Relaxed surfaces of AlCr2MnV (R3m)

Miller indices refer to the conventional cell with roughly a = 4.2 Å, c = 12.9 Å. A slab's termination, or an adsorbate's site, needn't be the most stable one. Unless it was free, the lattice is the bulk crystal's, which may come from another functional.

A (11-20) slab (10 Al, 20 Cr, 10 Mn and 10 V atoms), relaxed in r2SCAN:
50
Lattice="7.2807 0 0 -2.4269 8.6357 0 0 0 22.967" pbc="T T F"
Cr 1.224 0.977 7.231
Al 6.068 4.296 7.25
Cr 3.651 5.295 7.231
Al 1.214 8.614 7.25
Cr 6.044 1.62 7.337
V 3.667 2.711 7.263
Mn 1.224 3.419 7.269
Cr 1.19 5.938 7.337
V -1.187 7.029 7.263
Mn 3.651 7.737 7.269
Al 0.002 0.008 9.375
Cr 4.84 0.918 9.387
Cr 2.443 1.692 9.363
V -0.005 2.692 9.379
Mn 4.844 3.438 9.38
Al 2.429 4.326 9.375
Cr -0.013 5.236 9.387
Cr 4.87 6.01 9.363
V 2.422 7.01 9.379
Mn -0.01 7.756 9.38
Cr 1.205 0.922 11.484
Cr 6.068 1.676 11.484
V 3.632 2.693 11.484
Mn 1.209 3.44 11.484
Al 6.057 4.311 11.484
Cr 3.632 5.239 11.484
Cr 1.215 5.993 11.484
V -1.221 7.011 11.484
Mn 3.636 7.758 11.484
Al 1.203 8.629 11.484
Al 0.002 0.008 13.592
Cr 4.84 0.918 13.58
Cr 2.443 1.692 13.604
V -0.005 2.692 13.588
Mn 4.844 3.438 13.587
Al 2.429 4.326 13.592
Cr -0.013 5.236 13.58
Cr 4.87 6.01 13.604
V 2.422 7.01 13.588
Mn -0.01 7.756 13.587
Cr 6.044 1.62 15.63
Cr 1.19 5.938 15.63
Cr 1.224 0.977 15.736
V 3.667 2.711 15.704
Mn 1.224 3.419 15.698
Al 6.068 4.296 15.717
Cr 3.651 5.295 15.736
V -1.187 7.029 15.704
Mn 3.651 7.737 15.698
Al 1.214 8.614 15.717

A (01-15) slab (10 Al, 20 Cr, 10 Mn and 10 V atoms), relaxed in r2SCAN with the first 10 atoms held:
50
Lattice="4.2035 0 0 0 14.8936 0 0 0 23.1133" pbc="T T F"
Cr 0 1.505 11.502
Mn 0 4.5 11.525
Al 2.102 5.994 11.532
Cr 2.102 8.951 11.502
Mn 2.102 11.947 11.525
Al 0 13.441 11.532
Cr 2.102 0.067 11.575
V 2.102 3.072 11.612
Cr 0 7.514 11.575
V 0 10.519 11.612
Mn 2.102 2.989 7.31
Al 0 4.482 7.282
Cr 2.102 6.012 7.325
Cr 0 7.376 7.273
Mn 0 10.436 7.31
Al 2.102 11.928 7.282
Cr 0 13.458 7.325
Cr 2.102 14.823 7.273
V 0 1.558 7.37
V 2.102 9.004 7.37
Mn 0 0.024 9.412
Al 2.102 1.504 9.417
Cr 2.102 4.459 9.358
Mn 2.102 7.471 9.412
Al 0 8.951 9.417
Cr 0 11.906 9.358
Cr 0 3.02 9.46
V 0 6.034 9.505
Cr 2.102 10.467 9.46
V 2.102 13.481 9.505
Mn 2.102 1.517 13.618
Cr 0 5.969 13.604
Mn 0 8.963 13.618
Cr 2.102 13.415 13.604
Al 0 3.025 13.663
Cr 2.102 4.547 13.684
Al 2.102 10.472 13.663
Cr 0 11.994 13.684
V 0 0.111 13.755
V 2.102 7.558 13.755
Cr 2.102 3.028 15.672
Mn 2.102 5.974 15.697
Cr 0 10.475 15.672
Mn 0 13.421 15.697
Al 2.102 0.033 15.777
Al 0 7.48 15.777
Cr 0 1.574 15.885
V 0 4.621 15.873
Cr 2.102 9.021 15.885
V 2.102 12.068 15.873

A (10-14) slab (10 Al, 20 Cr, 10 Mn and 10 V atoms), relaxed in r2SCAN with the first 18 atoms held:
50
Lattice="4.2035 0 0 0 12.9928 0 0 0 26.1284" pbc="T T F"
V 2.102 3.449 11.072
V 2.102 9.945 11.072
Cr 0 1.364 11.59
Cr 0 7.86 11.59
Mn 2.102 5.765 12.119
Mn 2.102 12.261 12.119
Cr 0 3.691 12.625
Cr 0 10.188 12.625
Al 2.102 1.661 13.081
Al 2.102 8.158 13.081
V 0 6.169 13.491
V 0 12.665 13.491
Cr 2.102 4.084 14.009
Cr 2.102 10.58 14.009
Mn 0 1.989 14.539
Mn 0 8.485 14.539
Cr 2.102 6.411 15.044
Cr 2.102 12.908 15.044
Mn 2.102 0.158 7.169
Mn 2.102 6.654 7.169
Cr 0 4.636 7.78
Cr 0 11.133 7.78
Al 2.102 2.657 8.196
Al 2.102 9.153 8.196
V 0 0.752 8.572
V 0 7.248 8.572
Cr 2.102 5.09 9.14
Cr 2.102 11.586 9.14
Mn 0 3.024 9.719
Mn 0 9.52 9.719
Cr 2.102 0.959 10.186
Cr 2.102 7.456 10.186
Al 0 5.45 10.649
Al 0 11.946 10.649
Al 0 4.372 15.512
Al 0 10.868 15.512
V 2.102 2.405 15.922
V 2.102 8.901 15.922
Cr 0 0.296 16.427
Cr 0 6.793 16.427
Mn 2.102 4.766 16.976
Mn 2.102 11.263 16.976
Cr 0 2.627 17.522
Cr 0 9.124 17.522
Al 2.102 0.661 17.929
Al 2.102 7.158 17.929
V 0 5.212 18.309
V 0 11.709 18.309
Cr 2.102 3.157 18.912
Cr 2.102 9.654 18.912

A (0001) slab (4 Al, 8 Cr, 4 Mn and 4 V atoms, net moment 0.2 μB), relaxed in r2SCAN with the first 10 atoms held:
20
Lattice="4.2035 0 0 -2.1018 3.6403 0 0 0 30.915" pbc="T T F"
Cr 0 2.427 11.598
Cr 0 0 12.372
V 2.102 1.213 13.371
Mn 0 2.427 14.128
Al 0 0 14.999
Cr 2.102 1.213 15.916
Cr 0 2.427 16.69
V 0 0 17.688
Mn 2.102 1.213 18.445
Al 0 2.427 19.317
Cr 0 0 7.205
Cr 2.102 1.213 8.121
V 0 2.427 8.962
Mn 0 0 9.819
Al 2.102 1.213 10.704
Cr 0 0 20.215
Cr 2.102 1.213 20.95
V 0 2.427 22.103
Mn 0 0 22.63
Al 2.102 1.213 23.463

A (10-11) slab (6 Al, 12 Cr, 6 Mn and 6 V atoms), relaxed in r2SCAN with the first 10 atoms held:
30
Lattice="4.2035 0 0 0 8.9702 0 0 0 24.3629" pbc="T T F"
Cr 0 2.937 10.785
Cr 2.102 7.423 10.785
Mn 0 0.471 11.478
Mn 2.102 4.956 11.478
Cr 2.102 2.521 12.162
Cr 0 7.006 12.162
V 2.102 0.071 12.851
V 0 4.556 12.851
Al 0 1.967 13.578
Al 2.102 6.452 13.578
Cr 2.102 2.16 7.27
Cr 0 6.645 7.27
Mn 0 4.079 7.875
Mn 2.102 8.564 7.875
Cr 0 1.581 8.547
Cr 2.102 6.066 8.547
V 2.102 3.62 9.353
V 0 8.105 9.353
Al 2.102 1.007 10.071
Al 0 5.492 10.071
Cr 2.102 3.909 14.287
Cr 0 8.394 14.287
Mn 2.102 1.413 14.984
Mn 0 5.898 14.984
Cr 0 3.478 15.724
Cr 2.102 7.963 15.724
V 0 1.031 16.315
V 2.102 5.516 16.315
Al 2.102 2.833 17.033
Al 0 7.318 17.033

A (20-25) slab (8 Al, 16 Cr, 8 Mn and 8 V atoms, net moment 0.2 μB), relaxed in r2SCAN with the first 20 atoms held:
40
Lattice="4.2035 0 0 -2.1018 10.554 0 0 0 25.0631" pbc="T T F"
Cr 0 2.033 10.336
Mn 2.102 4.167 10.32
Cr 0 6.328 10.285
V 2.102 8.476 10.259
Al 0 10.506 10.315
V 0 4.246 11.748
Cr 2.102 2.097 11.774
Al 2.102 6.276 11.805
Cr 0 8.356 11.826
Mn 2.102 10.491 11.809
V 2.102 0.015 13.237
Al 0 2.045 13.294
Cr 2.102 4.126 13.315
Mn 0 6.26 13.299
Cr 2.102 8.421 13.264
V 2.102 6.338 14.727
Mn 2.102 2.029 14.788
Cr 0 4.19 14.753
Al 0 8.368 14.783
Cr 2.102 10.449 14.804
Mn 0 2.043 7.208
Cr 2.102 4.222 7.167
V 0 6.47 7.321
Al 2.102 8.385 7.356
Cr 0 10.453 7.357
V 2.102 2.168 8.735
Al 0 4.184 8.779
Cr 2.102 6.269 8.816
Mn 0 8.365 8.828
Cr 2.102 10.545 8.756
V 0 2.117 16.234
Al 2.102 4.116 16.31
Cr 0 6.215 16.321
Mn 2.102 8.376 16.319
Cr 0 10.495 16.256
V 0 8.468 17.696
Cr 2.102 1.903 17.805
Cr 2.102 6.284 17.817
Al 2.102 10.52 17.751
Mn 0 4.145 17.876

A (01-18) slab (14 Al, 28 Cr, 14 Mn and 14 V atoms), relaxed in r2SCAN with the first 24 atoms held:
70
Lattice="4.2035 0 0 0 21.2491 0 0 0 24.572" pbc="T T F"
V 0 3.772 10.872
V 0 14.396 10.872
Mn 2.102 5.188 11.071
Mn 2.102 15.813 11.071
Al 0 6.651 11.374
Al 0 17.276 11.374
Cr 2.102 8.132 11.718
Cr 2.102 18.757 11.718
Cr 0 9.555 11.932
Cr 0 20.18 11.932
V 2.102 0.446 12.352
V 2.102 11.07 12.352
Mn 0 1.862 12.55
Mn 0 12.486 12.55
Al 2.102 3.325 12.854
Al 2.102 13.949 12.854
Cr 0 4.806 13.198
Cr 0 15.431 13.198
Cr 2.102 6.229 13.412
Cr 2.102 16.854 13.412
V 0 7.744 13.831
V 0 18.368 13.831
Mn 2.102 9.16 14.03
Mn 2.102 19.785 14.03
Cr 0 7.277 7.27
Cr 0 17.901 7.27
Cr 2.102 8.896 7.49
Cr 2.102 19.52 7.49
V 0 10.432 7.888
V 0 21.057 7.888
Mn 2.102 1.239 8.129
Mn 2.102 11.864 8.129
Al 0 2.722 8.392
Al 0 13.347 8.392
Cr 2.102 4.282 8.642
Cr 2.102 14.906 8.642
Cr 0 5.551 9.058
Cr 0 16.176 9.058
V 2.102 7.075 9.355
V 2.102 17.699 9.355
Mn 0 8.49 9.563
Mn 0 19.115 9.563
Al 2.102 9.963 9.9
Al 2.102 20.588 9.9
Cr 0 0.822 10.214
Cr 0 11.447 10.214
Cr 2.102 2.269 10.4
Cr 2.102 12.893 10.4
Al 0 10.62 14.351
Al 0 21.244 14.351
Cr 2.102 1.479 14.673
Cr 2.102 12.104 14.673
Cr 0 2.884 14.85
Cr 0 13.509 14.85
V 2.102 4.438 15.415
Mn 0 5.805 15.43
V 2.102 15.063 15.415
Mn 0 16.43 15.43
Al 2.102 7.269 15.82
Al 2.102 17.893 15.82
Cr 0 8.76 16.231
Cr 0 19.385 16.231
Cr 2.102 10.195 16.325
Cr 2.102 20.82 16.325
V 0 1.102 16.853
Mn 2.102 2.434 16.92
V 0 11.727 16.853
Mn 2.102 13.058 16.92
Al 0 3.877 17.191
Al 0 14.501 17.191

A (11-26) slab (14 Al, 28 Cr, 14 Mn and 14 V atoms), relaxed in r2SCAN with the first 26 atoms held:
70
Lattice="7.2807 0 0 -2.4269 12.0521 0 0 0 24.7319" pbc="T T F"
Cr 4.854 0.654 10.561
Cr 0 6.68 10.561
Mn 1.213 3.933 10.82
Mn 3.64 9.959 10.82
Cr 2.427 1.209 11.101
Cr 4.854 7.235 11.101
Al 6.067 4.558 11.428
Al 1.213 10.584 11.428
V 0 1.925 11.798
V 2.427 7.951 11.798
Cr 3.64 5.214 12.067
Cr -1.213 11.24 12.067
Mn 4.854 2.467 12.326
Mn 0 8.493 12.326
Cr 1.213 5.769 12.607
Cr 3.64 11.795 12.607
Al 2.427 3.092 12.934
Al 4.854 9.118 12.934
V 3.64 0.459 13.304
V -1.213 6.485 13.304
Cr 0 3.748 13.573
Cr 2.427 9.774 13.573
Mn 1.213 1.001 13.832
Mn 3.64 7.027 13.832
Cr 4.854 4.303 14.113
Cr 0 10.329 14.113
V 1.387 0.299 7.329
V 3.814 6.325 7.329
Cr 5.01 3.601 7.51
Cr 0.156 9.627 7.51
Mn 6.205 0.926 7.745
Mn 1.351 6.952 7.745
Cr 2.544 4.093 8.049
Cr 4.97 10.119 8.049
Al 3.662 1.474 8.388
Al -1.192 7.5 8.388
V 0.026 4.876 8.741
V 2.453 10.903 8.741
Cr 1.227 2.138 9.038
Cr 3.654 8.164 9.038
Mn 4.877 5.435 9.318
Mn 0.024 11.461 9.318
Cr 6.071 2.66 9.598
Cr 1.217 8.686 9.598
Al 2.434 6.017 9.907
Al -2.419 12.043 9.907
V 3.661 3.397 10.285
V -1.193 9.424 10.285
Al 6.069 1.625 14.461
Al 1.216 7.651 14.461
V 2.417 5.04 14.847
V 4.844 11.066 14.847
Cr 3.622 2.289 15.111
Cr -1.232 8.315 15.111
Mn -0.041 5.529 15.299
Mn 2.386 11.555 15.299
Cr 1.174 2.839 15.619
Cr 3.601 8.865 15.619
Al 2.398 0.158 15.959
Al 4.825 6.184 15.959
V 6.058 3.608 16.33
V 1.204 9.634 16.33
Cr -0.064 0.802 16.699
Cr 2.363 6.828 16.699
Mn 3.535 4.042 16.911
Mn -1.319 10.068 16.911
Cr 4.749 1.333 17.109
Cr -0.105 7.359 17.109
Al 1.043 4.742 17.451
Al 3.47 10.768 17.451
